Relaxed structures from a DFT study of interstitial H in amorphous In-Ga oxide (In:Ga = 1:1)

They can include metastable forms and reference structures, such as a clean host or a free molecule. Learned potentials proposed many of the starting structures, and made any amorphous part.

A periodic cell (Ga36HIn36O108, charge +1), relaxed in r2SCAN:
181
Lattice="13.2648 0 0 0 13.2648 0 0 0 13.2648" pbc="T T T"
In 3.849 0.277 0.125
In 3.282 3.407 0.215
Ga 6.904 3.194 0.299
O 8.03 4.694 0.274
O 1.168 3.733 0.429
O 7.647 11.93 0.68
O 8.016 1.831 0.802
Ga 7.034 6.166 0.788
In 12.632 2.546 0.948
O 11.852 8.219 0.923
In 7.519 9.709 0.873
O 9.594 9.881 0.933
O 8.088 7.676 0.965
O 5.269 3.21 1.072
In 4.123 10.035 1.329
Ga 10.47 11.482 1.344
O 2.851 1.575 1.408
O 10.522 2.725 1.448
O 3.315 5.19 1.397
O 4.521 12.058 1.39
In 0.582 8.45 1.518
O 4.107 8.011 1.562
O 1.892 10.153 1.619
In 0.796 12.11 1.571
O 10.232 5.523 1.709
Ga 6.295 12.16 1.913
O 13.135 0.721 1.954
In 10.061 7.746 1.97
O 9.944 13.062 2.126
O 12.119 11.382 2.314
In 1.426 4.804 2.441
O 6.4 5.809 2.504
O 0.727 6.715 2.555
O 12.996 3.622 2.722
O 6.658 10.498 2.657
O 6.483 0.432 2.831
In 8.419 1.155 2.755
Ga 10.225 3.97 2.818
In 4.844 4.256 2.86
Ga 2.445 1.752 3.178
In 11.578 0.295 3.313
O 2.856 3.519 3.428
O 10.492 9.466 3.356
O 1.611 12.133 3.523
In 4.258 7.598 3.58
O 4.194 9.892 3.586
O 8.891 2.954 3.744
O 0.22 9.209 3.68
O 8.992 7.391 3.828
Ga 7.25 6.665 3.902
In 2.153 10.124 3.928
Ga 12.054 10.338 3.926
O 5.881 3.015 4.29
O 4.276 5.634 4.332
O 3.502 0.869 4.386
O 10.948 4.508 4.425
O 6.135 8 4.43
In 5.519 0.965 4.586
O 1.001 1.637 4.577
In 0.402 7.152 4.583
O 2.46 7.934 4.637
O 11.333 1.816 4.668
In 6.05 10.165 4.661
O 8.886 0.436 4.777
In 12.782 3.422 4.769
O 1.118 5.152 4.809
O 12.381 12.155 4.841
Ga 9.623 9.092 4.898
Ga 0.764 13.039 4.858
O 7.755 5.412 5.165
In 9.899 6.034 5.321
O 11.759 7.078 5.318
Ga 9.569 2.098 5.374
Ga 2.88 5.139 5.421
O 8.184 10.192 5.422
O 6.049 12.391 5.495
Ga 6.867 3.869 5.572
O 11.396 9.868 5.73
O 2.257 10.09 6.017
In 8.143 12.25 6.069
In 2.593 1.632 6.18
O 7.852 2.534 6.409
O 9.532 7.998 6.447
Ga 2.582 8.266 6.535
O 1.682 13.034 6.454
O 2.665 3.688 6.596
O 3.367 6.481 6.737
O 5.887 9.482 6.745
O 4.62 1.58 6.784
O 12.799 3.865 6.911
O 0.828 7.727 6.933
In 11.733 11.489 6.944
O 5.686 4.367 7.007
In 11.66 8.118 7.097
O 9.874 5.178 7.224
Ga 2.158 11.429 7.201
O 10.236 2.328 7.253
In 7.793 8.827 7.292
O 9.826 12.331 7.305
O 12.178 0.184 7.397
In 5.216 6.346 7.581
Ga 11.118 3.912 7.735
Ga 1.175 3.77 7.758
O 7.18 6.86 7.842
O 3.887 11.654 7.769
In 5.35 13.165 7.761
Ga 4.957 3.003 7.964
O 7.083 12.188 7.961
O 3.516 8.771 8.121
Ga 4.824 10.096 8.052
O 0.557 11.27 8.118
Ga 10.521 0.678 8.198
O 1.435 2.008 8.286
Ga 8.079 2.345 8.274
Ga 8.557 5.727 8.446
Ga 0.829 6.801 8.542
O 12.275 6.795 8.601
O 11.543 9.725 8.552
O 8.425 10.05 8.777
In 0.21 0.182 8.942
O 6.293 2.022 8.851
O 1.713 5.192 8.866
O 8.819 0.829 9.047
O 8.307 3.986 9.175
Ga 8.352 12.1 9.295
O 9.54 6.976 9.399
O 3.862 3.352 9.452
O 11.326 4.175 9.528
O 4.379 0.442 9.565
O 4.796 6.039 9.633
Ga 10.014 9.894 9.631
O 11.594 1.042 9.801
In 0.068 10.051 9.764
H 3.638 13.128 9.813
O 1.388 8.002 9.857
O 5.061 10.114 9.885
Ga 3.282 5.072 10.014
O 10.067 11.719 9.993
O 1.888 0.083 10.193
In 3.267 8.999 10.24
In 2.294 2.108 10.288
In 11.317 6.128 10.308
O 12.931 11.995 10.707
In 5.473 1.716 10.838
O 7.507 5.885 10.846
O 1.921 10.446 10.817
O 7.355 11.632 10.92
In 11.67 2.786 11.013
O 0.566 3.029 10.955
Ga 8.061 4.144 11.057
Ga 8.698 7.392 11.053
O 7.017 8.311 11.053
O 13.237 6.004 11.226
Ga 5.805 6.822 11.153
O 9.697 9.014 11.207
Ga 6.353 10.056 11.196
O 12.574 8.877 11.32
Ga 1.388 12.08 11.439
In 11.053 12.872 11.441
O 4.155 7.754 11.536
Ga 0.642 7.651 11.578
O 6.68 3.124 11.7
O 2.68 4.938 11.752
O 9.592 3.409 11.92
O 3.601 1.946 11.963
O 10.072 6.351 12.018
O 9.116 0.396 12.078
Ga 0.635 4.514 12.086
O 5.799 0.354 12.391
Ga 7.498 12.833 12.37
O 11.514 1.387 12.634
O 11.982 4.166 12.727
In 11.089 9.41 12.67
O 5.614 6.116 12.886
O 5.774 9.971 12.986
O 11.355 11.481 12.975
O 1.619 7.696 13.077
O 1.935 12.539 13.096
Ga 9.67 1.846 13.156
Ga 10.192 4.881 13.197
In 3.555 6.734 13.263

A periodic cell (Ga36HIn36O108, charge +1), relaxed in HSE06:
181
Lattice="13.2648 0 0 0 13.2648 0 0 0 13.2648" pbc="T T T"
In 3.556 6.762 0.016
In 3.841 0.277 0.124
In 3.272 3.408 0.217
Ga 6.901 3.194 0.305
O 8.01 4.698 0.266
O 1.16 3.73 0.416
O 7.636 11.927 0.681
O 8.029 1.852 0.827
Ga 7.035 6.169 0.8
In 12.634 2.548 0.943
O 11.836 8.235 0.929
In 7.516 9.709 0.892
O 9.586 9.882 0.94
O 8.082 7.683 1.001
O 5.263 3.233 1.071
Ga 10.473 11.478 1.348
O 2.862 1.575 1.405
O 10.538 2.72 1.448
O 3.3 5.195 1.368
In 4.121 10.041 1.366
O 4.522 12.053 1.372
In 0.571 8.443 1.518
O 4.093 8.025 1.587
O 1.887 10.138 1.629
In 0.807 12.098 1.576
O 10.219 5.518 1.69
O 13.121 0.7 1.922
Ga 6.288 12.162 1.909
In 10.054 7.746 1.975
O 9.947 13.034 2.174
O 12.133 11.36 2.293
In 1.431 4.814 2.429
O 6.415 5.797 2.515
O 0.714 6.714 2.556
O 13.042 3.597 2.718
O 6.631 10.498 2.656
O 6.497 0.42 2.839
In 8.427 1.141 2.763
Ga 10.21 3.967 2.803
In 4.851 4.256 2.861
Ga 2.458 1.77 3.174
In 11.598 0.304 3.3
O 2.865 3.534 3.395
O 10.498 9.457 3.365
O 1.624 12.115 3.516
In 4.255 7.603 3.596
O 4.188 9.894 3.612
O 8.904 2.939 3.741
O 0.223 9.204 3.683
O 9.002 7.382 3.838
Ga 7.257 6.66 3.911
In 2.147 10.111 3.941
Ga 12.06 10.335 3.915
O 5.882 3.01 4.303
O 4.259 5.637 4.306
O 3.52 0.899 4.383
O 10.961 4.53 4.384
O 6.136 8 4.416
In 5.53 0.96 4.581
O 1.017 1.627 4.558
O 11.333 1.82 4.644
In 0.401 7.145 4.579
O 2.457 7.93 4.644
In 12.775 3.424 4.75
In 6.058 10.157 4.664
O 8.853 0.447 4.796
O 1.125 5.16 4.799
O 12.396 12.166 4.816
Ga 0.785 13.035 4.842
Ga 9.628 9.099 4.906
O 7.762 5.406 5.167
In 9.92 6.035 5.315
O 11.771 7.084 5.339
Ga 9.572 2.087 5.374
Ga 2.88 5.146 5.416
O 8.187 10.198 5.417
O 6.055 12.399 5.501
Ga 6.871 3.865 5.581
O 11.409 9.883 5.731
O 2.243 10.079 6.026
In 8.146 12.248 6.077
In 2.6 1.629 6.171
O 7.868 2.556 6.431
O 1.707 13.028 6.431
O 9.54 8.011 6.451
Ga 2.577 8.254 6.542
O 2.648 3.679 6.569
O 3.402 6.481 6.721
O 4.609 1.558 6.812
O 5.91 9.498 6.754
O 12.802 3.861 6.888
O 0.835 7.709 6.945
In 11.738 11.501 6.932
O 5.677 4.345 7.014
In 11.667 8.134 7.101
O 10.265 2.316 7.229
O 9.885 5.168 7.206
Ga 2.155 11.426 7.199
In 7.798 8.817 7.299
O 9.841 12.34 7.286
O 12.188 0.169 7.419
In 5.221 6.307 7.605
Ga 1.174 3.766 7.741
Ga 11.126 3.898 7.718
O 7.179 6.847 7.825
O 3.889 11.627 7.761
In 5.334 13.132 7.752
Ga 4.955 2.981 7.978
O 7.098 12.228 7.96
O 3.509 8.759 8.127
Ga 4.817 10.069 8.055
O 0.568 11.285 8.133
Ga 10.523 0.678 8.192
O 1.426 2.013 8.292
Ga 8.061 2.347 8.292
Ga 8.562 5.712 8.419
Ga 0.818 6.807 8.56
O 12.267 6.829 8.618
O 11.554 9.74 8.556
O 1.705 5.195 8.849
O 8.437 10.054 8.759
O 6.29 2.04 8.882
In 0.207 0.19 8.962
O 8.827 0.837 9.038
O 8.309 3.992 9.182
Ga 8.342 12.11 9.306
O 3.836 3.348 9.439
O 9.529 6.943 9.391
O 11.335 4.162 9.511
O 4.42 0.403 9.578
O 4.785 6.033 9.642
Ga 10.018 9.91 9.623
O 11.59 1.043 9.803
In 0.065 10.081 9.778
H 3.628 13.156 9.806
O 1.381 8.004 9.873
O 5.059 10.087 9.886
Ga 3.268 5.067 10.007
O 10.052 11.728 9.999
O 1.899 0.104 10.193
In 3.257 8.998 10.242
In 2.278 2.128 10.297
In 11.306 6.104 10.29
O 12.942 12.023 10.719
O 1.933 10.465 10.793
In 5.465 1.709 10.851
O 7.488 5.888 10.865
O 7.343 11.63 10.922
In 11.669 2.786 11.009
O 0.553 3.031 10.952
Ga 8.695 7.384 11.031
Ga 8.046 4.152 11.066
O 7.019 8.313 11.05
O 13.212 6.016 11.238
Ga 5.799 6.83 11.167
O 9.728 8.99 11.18
Ga 6.343 10.051 11.205
O 12.611 8.939 11.363
Ga 1.407 12.09 11.434
In 11.04 12.883 11.442
O 4.134 7.745 11.53
Ga 0.627 7.659 11.585
O 6.682 3.108 11.706
O 2.656 4.919 11.732
O 9.584 3.421 11.922
O 3.595 1.95 11.961
O 10.069 6.339 11.991
O 9.102 0.403 12.09
Ga 0.635 4.518 12.075
O 5.792 0.357 12.401
Ga 7.49 12.829 12.374
O 11.5 1.397 12.622
O 11.977 4.159 12.716
In 11.075 9.413 12.67
O 5.61 6.161 12.907
O 5.787 9.959 12.998
O 11.306 11.481 12.959
Ga 9.664 1.863 13.15
O 1.606 7.687 13.085
O 1.942 12.525 13.1
Ga 10.202 4.888 13.181

A periodic cell (Ga36HIn36O108, charge -1), relaxed in r2SCAN:
181
Lattice="13.2648 0 0 0 13.2648 0 0 0 13.2648" pbc="T T T"
In 3.851 0.317 0.127
O 7.945 4.659 0.145
Ga 6.918 3.1 0.312
In 3.313 3.443 0.254
O 1.212 3.766 0.412
O 7.702 11.914 0.636
Ga 6.929 6.103 0.656
O 8 7.597 0.71
In 7.492 9.684 0.736
O 8.126 1.854 0.857
In 12.739 2.542 0.927
O 11.853 8.279 0.936
O 9.545 9.655 1.019
O 5.297 3.219 1.101
O 3.339 5.24 1.404
In 4.178 10.07 1.371
O 4.532 12.099 1.382
O 2.882 1.6 1.481
O 10.647 2.641 1.477
O 4.157 8.034 1.518
O 10.25 5.429 1.61
In 0.58 8.512 1.562
In 0.93 12.146 1.646
In 9.973 7.59 1.678
O 1.949 10.167 1.694
Ga 10.427 11.255 1.677
Ga 6.331 12.195 1.849
O 13.253 0.769 1.987
O 12.3 11.404 2.277
O 9.953 12.956 2.326
In 1.461 4.846 2.444
O 6.459 5.803 2.433
O 6.556 10.452 2.492
O 0.739 6.754 2.572
O 13.071 3.614 2.73
O 6.502 0.485 2.758
In 8.471 1.129 2.809
Ga 10.295 3.917 2.8
In 4.9 4.26 2.879
In 11.664 0.348 3.281
Ga 2.474 1.776 3.254
O 10.412 10.14 3.395
O 2.896 3.556 3.476
In 4.29 7.616 3.544
O 4.198 9.887 3.611
O 8.927 2.987 3.718
O 9.118 7.527 3.655
O 0.218 9.232 3.731
O 1.652 12.133 3.652
Ga 7.345 6.737 3.764
In 2.182 10.127 4.037
Ga 12.152 10.484 3.975
O 5.919 3.031 4.337
O 4.326 5.662 4.306
O 6.215 8.046 4.278
O 3.558 0.884 4.436
O 10.996 4.559 4.381
In 5.587 0.937 4.604
O 11.335 1.875 4.63
In 0.44 7.166 4.614
O 2.501 7.956 4.628
In 6.099 10.205 4.575
O 1.047 1.613 4.675
In 12.825 3.439 4.787
O 1.144 5.153 4.792
Ga 9.671 9.23 4.803
O 8.785 0.583 4.899
O 12.389 12.206 4.871
Ga 0.794 13.02 5
O 7.816 5.495 5.051
O 6.183 12.284 5.191
In 9.928 6.078 5.278
O 11.78 7.102 5.297
Ga 9.584 2.208 5.402
Ga 2.925 5.072 5.371
O 8.214 10.231 5.402
Ga 6.865 3.995 5.589
O 11.421 9.86 5.742
O 2.203 10.05 6.141
In 8.098 12.28 6.065
In 2.677 1.546 6.269
O 9.527 8.025 6.31
O 7.931 2.766 6.462
Ga 2.629 8.216 6.542
O 2.707 3.644 6.565
O 5.944 9.461 6.636
O 1.664 12.968 6.64
O 3.336 6.404 6.687
O 4.703 1.56 6.844
O 12.853 3.898 6.932
O 0.856 7.698 6.906
O 5.676 4.479 7.005
In 11.642 11.491 7.001
In 11.624 8.124 7.087
O 12.07 0.27 7.246
O 9.908 5.275 7.234
In 7.823 8.833 7.222
O 10.298 2.438 7.253
O 4.063 11.698 7.408
O 9.74 12.336 7.39
Ga 2.164 11.318 7.45
In 5.156 6.509 7.63
Ga 1.251 3.77 7.756
Ga 11.169 4.021 7.765
O 7.193 6.885 7.829
Ga 4.98 3.077 7.95
Ga 4.869 10.132 7.912
O 7.025 12.344 7.93
O 3.821 8.544 8.039
O 0.253 11.326 8.136
Ga 10.514 0.771 8.182
O 1.493 1.988 8.234
In 5.229 13.242 8.161
Ga 8.082 2.473 8.32
Ga 8.575 5.786 8.48
O 12.264 6.745 8.531
Ga 0.82 6.791 8.518
O 11.411 9.655 8.586
In 0.202 0.259 8.704
O 8.355 10.086 8.737
O 6.314 2.121 8.879
O 1.731 5.207 8.855
H 2.425 10.562 8.864
O 8.837 0.932 9.026
Ga 8.375 12.172 9.195
O 8.343 4.083 9.271
O 3.83 3.379 9.407
O 9.543 7.046 9.449
O 11.375 4.225 9.57
O 4.811 6.017 9.647
Ga 9.903 9.892 9.668
O 4.174 0.575 9.789
O 11.639 0.985 9.769
O 1.354 8.053 9.787
In 13.222 10.04 9.798
O 5.024 10.27 9.769
Ga 3.284 5.057 10.012
O 10.018 11.72 10.018
In 3.206 9.175 10.133
O 1.514 0.022 10.248
In 2.438 1.867 10.238
In 11.37 6.236 10.33
O 7.315 11.736 10.839
In 5.48 1.731 10.871
O 0.718 3.004 10.888
O 7.49 5.969 10.924
O 6.95 8.386 10.933
In 11.823 2.744 10.952
Ga 5.727 6.925 11.097
Ga 8.658 7.445 11.102
Ga 6.314 10.145 11.084
O 1.72 10.267 11.145
O 12.742 11.689 11.068
Ga 8.063 4.237 11.197
O 0.052 6.008 11.185
O 12.39 8.66 11.22
O 9.579 9.09 11.297
O 4.064 7.864 11.439
Ga 0.666 7.695 11.547
Ga 1.249 12.003 11.53
In 11.012 12.828 11.514
O 6.722 3.089 11.71
O 2.709 5.017 11.764
O 9.661 3.439 11.944
O 9.119 0.48 12.038
O 3.611 2.002 12.039
Ga 0.754 4.504 12.005
O 10.121 6.387 12.046
Ga 7.536 12.857 12.343
O 5.865 0.429 12.487
O 11.575 1.386 12.601
O 12.092 4.137 12.677
In 11.108 9.504 12.659
O 5.493 6.138 12.788
O 5.76 10.04 12.882
Ga 9.74 1.875 13.146
Ga 10.357 4.852 13.098
O 1.555 7.709 13.101
O 1.943 12.588 13.114
In 3.498 6.802 13.207
O 10.995 11.494 13.155

A periodic cell (Ga36HIn36O108, charge -1), relaxed in HSE06:
181
Lattice="13.2648 0 0 0 13.2648 0 0 0 13.2648" pbc="T T T"
In 3.842 0.313 0.13
O 7.914 4.669 0.15
Ga 6.914 3.107 0.324
In 3.299 3.429 0.272
O 1.203 3.752 0.397
O 7.688 11.91 0.642
Ga 6.922 6.113 0.677
O 7.988 7.606 0.78
In 7.487 9.683 0.773
O 8.133 1.873 0.875
In 12.736 2.542 0.928
O 11.833 8.275 0.953
O 9.538 9.661 1.027
O 5.291 3.232 1.109
O 3.316 5.237 1.375
In 4.156 10.067 1.385
O 4.534 12.083 1.36
O 2.891 1.589 1.486
O 10.655 2.666 1.457
O 4.129 8.041 1.531
O 10.235 5.436 1.589
In 0.567 8.499 1.56
In 0.92 12.133 1.644
In 9.962 7.594 1.704
O 1.933 10.151 1.693
Ga 10.444 11.25 1.673
Ga 6.321 12.189 1.85
O 13.218 0.746 1.957
O 12.307 11.376 2.266
O 9.969 12.945 2.343
In 1.465 4.856 2.437
O 6.457 5.8 2.453
O 6.561 10.463 2.516
O 0.728 6.754 2.578
O 13.114 3.595 2.726
O 6.514 0.471 2.764
In 8.478 1.108 2.807
Ga 10.269 3.922 2.782
In 4.906 4.258 2.886
In 11.672 0.349 3.286
Ga 2.487 1.789 3.256
O 2.904 3.565 3.445
O 10.425 10.12 3.402
In 4.291 7.623 3.548
O 4.197 9.89 3.614
O 1.664 12.119 3.631
O 8.938 2.961 3.712
O 9.12 7.516 3.673
O 0.223 9.231 3.74
Ga 7.341 6.735 3.783
In 2.181 10.116 4.034
Ga 12.158 10.482 3.975
O 5.92 3.026 4.349
O 11 4.582 4.337
O 4.303 5.666 4.279
O 6.208 8.047 4.282
O 3.572 0.908 4.442
In 5.592 0.931 4.592
O 11.34 1.881 4.614
In 0.442 7.168 4.617
O 2.504 7.954 4.63
In 6.097 10.21 4.586
O 1.062 1.602 4.651
In 12.815 3.447 4.763
O 1.146 5.165 4.779
Ga 9.675 9.245 4.82
O 12.409 12.213 4.849
O 8.783 0.569 4.899
Ga 0.82 13.015 4.977
O 7.825 5.484 5.054
O 6.189 12.292 5.198
In 9.944 6.084 5.273
O 11.794 7.105 5.326
Ga 9.584 2.185 5.395
Ga 2.921 5.086 5.367
O 8.217 10.239 5.407
Ga 6.872 3.985 5.599
O 11.429 9.878 5.756
O 2.223 10.048 6.13
In 8.098 12.28 6.079
In 2.676 1.548 6.268
O 9.533 8.037 6.317
O 7.938 2.76 6.475
O 2.684 3.642 6.536
Ga 2.638 8.212 6.542
O 1.685 12.963 6.611
O 3.366 6.405 6.673
O 5.963 9.498 6.652
O 4.685 1.555 6.873
O 12.85 3.892 6.904
O 0.875 7.694 6.913
O 5.679 4.465 7.015
In 11.656 11.499 7.005
In 11.62 8.141 7.096
O 10.312 2.416 7.225
O 9.912 5.255 7.213
In 7.824 8.833 7.226
O 12.079 0.258 7.264
Ga 2.162 11.316 7.437
O 4.06 11.694 7.446
O 9.751 12.338 7.385
In 5.159 6.484 7.647
Ga 1.245 3.77 7.737
Ga 11.169 3.993 7.738
O 7.19 6.88 7.81
Ga 4.859 10.121 7.926
O 7.029 12.378 7.94
Ga 4.983 3.066 7.966
O 3.832 8.531 8.035
O 0.266 11.345 8.143
Ga 10.514 0.765 8.18
O 1.486 1.991 8.225
In 5.219 13.238 8.169
Ga 8.069 2.469 8.332
Ga 8.57 5.766 8.447
Ga 0.817 6.808 8.528
O 12.263 6.78 8.546
O 11.431 9.671 8.595
In 0.197 0.268 8.726
O 8.377 10.087 8.722
O 1.718 5.213 8.835
H 2.413 10.503 8.832
O 6.312 2.128 8.902
O 8.843 0.937 9.022
Ga 8.368 12.176 9.206
O 8.337 4.085 9.27
O 3.81 3.395 9.392
O 9.538 7.008 9.425
O 11.384 4.191 9.542
O 4.795 6.028 9.657
Ga 9.917 9.91 9.664
O 4.187 0.6 9.791
O 11.638 0.991 9.764
O 1.36 8.045 9.81
In 13.234 10.08 9.818
O 5.021 10.248 9.783
Ga 3.265 5.066 10.004
O 10.007 11.73 10.032
In 3.202 9.169 10.138
O 1.529 0.054 10.246
In 2.449 1.886 10.228
In 11.353 6.177 10.297
O 7.309 11.724 10.846
In 5.482 1.726 10.893
In 11.843 2.733 10.946
O 0.722 3.01 10.873
O 7.475 5.97 10.934
O 6.954 8.382 10.931
O 12.757 11.751 11.049
Ga 5.721 6.933 11.111
Ga 8.659 7.433 11.06
Ga 6.307 10.134 11.102
O 1.74 10.314 11.109
Ga 8.05 4.245 11.207
O 0.017 6.01 11.192
O 12.432 8.738 11.26
O 9.604 9.061 11.267
O 4.057 7.87 11.447
Ga 1.263 12.036 11.524
In 11.005 12.828 11.529
Ga 0.645 7.689 11.55
O 6.725 3.078 11.722
O 2.687 5.028 11.748
O 3.61 2.005 12.047
O 9.645 3.455 11.952
Ga 0.756 4.504 11.993
O 10.123 6.366 12.006
O 9.111 0.471 12.059
Ga 7.529 12.844 12.349
O 5.855 0.415 12.487
O 11.559 1.394 12.587
O 12.092 4.123 12.658
In 11.084 9.48 12.669
O 5.49 6.176 12.809
O 5.776 10.02 12.902
Ga 9.731 1.891 13.135
Ga 10.376 4.857 13.085
O 1.541 7.705 13.102
O 10.998 11.471 13.144
O 1.944 12.581 13.124
In 3.489 6.812 13.211

A periodic cell (Ga36HIn36O108, charge +1), relaxed in r2SCAN:
181
Lattice="13.2648 0 0 0 13.2648 0 0 0 13.2648" pbc="T T T"
In 3.584 0.333 0.187
In 3.315 3.48 0.284
O 8.064 4.712 0.307
Ga 6.964 3.224 0.372
O 1.21 3.784 0.454
O 7.698 11.957 0.618
O 8.068 1.824 0.785
Ga 7.038 6.17 0.774
In 7.524 9.7 0.792
O 8.097 7.672 0.933
O 11.875 8.244 0.914
O 9.591 9.86 0.93
In 12.705 2.545 0.969
O 5.309 3.214 1.112
O 4.525 12.116 1.212
In 4.185 10.066 1.355
Ga 10.445 11.466 1.365
O 2.762 1.659 1.508
O 10.591 2.713 1.465
O 3.357 5.246 1.457
O 4.157 8.037 1.537
In 0.597 8.46 1.537
O 1.901 10.17 1.641
In 0.732 12.085 1.621
O 10.301 5.525 1.693
Ga 6.296 12.217 1.795
In 10.075 7.756 1.946
O 13.101 0.71 1.996
O 9.907 13.031 2.17
O 12.094 11.357 2.322
In 1.46 4.837 2.48
O 6.423 5.793 2.494
O 6.511 10.495 2.479
O 0.724 6.73 2.587
O 6.438 0.478 2.741
In 8.395 1.161 2.763
O 13.089 3.588 2.76
Ga 10.24 3.975 2.803
In 4.884 4.25 2.91
In 11.536 0.308 3.335
Ga 2.413 1.81 3.285
O 10.499 9.456 3.347
O 2.894 3.567 3.518
In 4.263 7.596 3.556
O 4.174 9.904 3.568
O 1.578 12.141 3.563
O 8.898 2.973 3.719
O 0.22 9.216 3.709
O 9.016 7.371 3.802
Ga 7.269 6.667 3.877
In 2.15 10.134 3.942
Ga 12.046 10.335 3.942
O 5.89 2.957 4.324
O 6.163 8.03 4.342
O 3.491 0.867 4.432
O 10.972 4.508 4.409
O 4.34 5.653 4.369
In 5.512 0.885 4.59
In 0.424 7.162 4.625
O 2.486 7.94 4.633
In 6.065 10.175 4.571
O 0.995 1.644 4.652
O 11.33 1.831 4.693
O 8.854 0.48 4.792
In 12.799 3.428 4.8
O 1.151 5.163 4.855
Ga 9.624 9.07 4.882
O 12.329 12.153 4.851
Ga 0.713 13.038 4.895
O 7.76 5.422 5.154
O 6.129 12.248 5.205
In 9.909 6.018 5.312
O 11.768 7.064 5.333
Ga 9.571 2.134 5.379
Ga 2.927 5.113 5.431
O 8.193 10.176 5.385
Ga 6.873 3.878 5.563
O 11.367 9.848 5.734
O 2.298 10.101 6.024
In 8.068 12.256 6.027
In 2.61 1.575 6.256
O 7.912 2.609 6.415
O 9.516 7.973 6.433
Ga 2.618 8.274 6.532
O 1.605 13.016 6.506
O 2.754 3.67 6.637
O 3.389 6.488 6.75
O 5.876 9.459 6.694
O 4.625 1.491 6.869
O 12.849 3.853 6.943
O 0.858 7.738 6.92
O 5.685 4.386 6.978
In 11.629 11.447 6.975
In 11.624 8.091 7.111
O 9.923 5.195 7.236
In 7.778 8.828 7.249
Ga 2.153 11.417 7.229
O 10.272 2.355 7.27
O 9.704 12.321 7.347
O 12.093 0.134 7.374
In 5.238 6.361 7.59
Ga 1.234 3.755 7.785
Ga 11.164 3.927 7.765
O 3.889 11.711 7.755
Ga 4.918 3.031 7.907
O 7.207 6.86 7.855
O 6.959 12.27 7.913
Ga 4.842 10.154 7.987
O 3.536 8.817 8.113
O 0.538 11.225 8.123
In 5.229 0.001 8.247
Ga 10.498 0.711 8.216
O 1.489 1.975 8.26
Ga 8.087 2.401 8.275
Ga 8.603 5.748 8.454
Ga 0.869 6.802 8.52
O 11.488 9.714 8.543
O 12.314 6.789 8.59
O 8.403 10.076 8.727
O 6.302 2.117 8.835
In 0.193 0.164 8.852
O 1.754 5.198 8.868
O 8.799 0.865 9.034
Ga 8.371 12.115 9.131
O 8.354 4.02 9.21
O 9.586 6.995 9.413
O 3.906 3.376 9.488
O 11.382 4.185 9.558
O 4.826 6.036 9.64
Ga 9.971 9.921 9.641
In 0.05 9.977 9.742
O 11.625 1.044 9.784
O 1.42 8.001 9.843
O 5.08 10.182 9.834
O 4.258 0.587 9.924
Ga 3.296 5.085 10.033
O 10.04 11.746 9.975
O 1.661 0.06 10.241
In 3.294 9.051 10.223
In 2.438 1.926 10.261
In 11.383 6.157 10.323
O 12.837 11.835 10.723
In 5.44 1.987 10.824
O 7.37 11.655 10.829
O 0.723 3.015 10.932
O 7.55 5.902 10.9
O 1.875 10.387 10.884
In 11.817 2.778 11.008
O 7.034 8.313 10.984
Ga 8.14 4.178 11.103
Ga 5.82 6.838 11.141
Ga 8.731 7.402 11.06
Ga 6.39 10.054 11.117
O 0.048 5.981 11.207
O 9.657 9.063 11.231
O 12.517 8.751 11.259
Ga 1.284 12.02 11.444
In 11.098 12.87 11.419
O 4.177 7.791 11.515
Ga 0.682 7.641 11.572
H 5.509 12.895 11.574
O 6.766 3.143 11.765
O 2.745 5.002 11.793
O 9.216 0.461 12.038
O 9.666 3.449 11.953
O 10.135 6.381 12.024
O 3.623 1.988 12.11
Ga 0.736 4.502 12.065
O 5.901 0.272 12.194
Ga 7.697 12.789 12.277
O 11.595 1.397 12.628
O 12.068 4.161 12.722
In 11.117 9.425 12.651
O 5.617 6.123 12.871
O 5.81 10.013 12.9
O 11.312 11.492 12.99
O 1.628 7.709 13.089
O 1.772 12.562 13.108
Ga 9.75 1.888 13.162
Ga 10.31 4.906 13.183
In 3.572 6.766 13.25
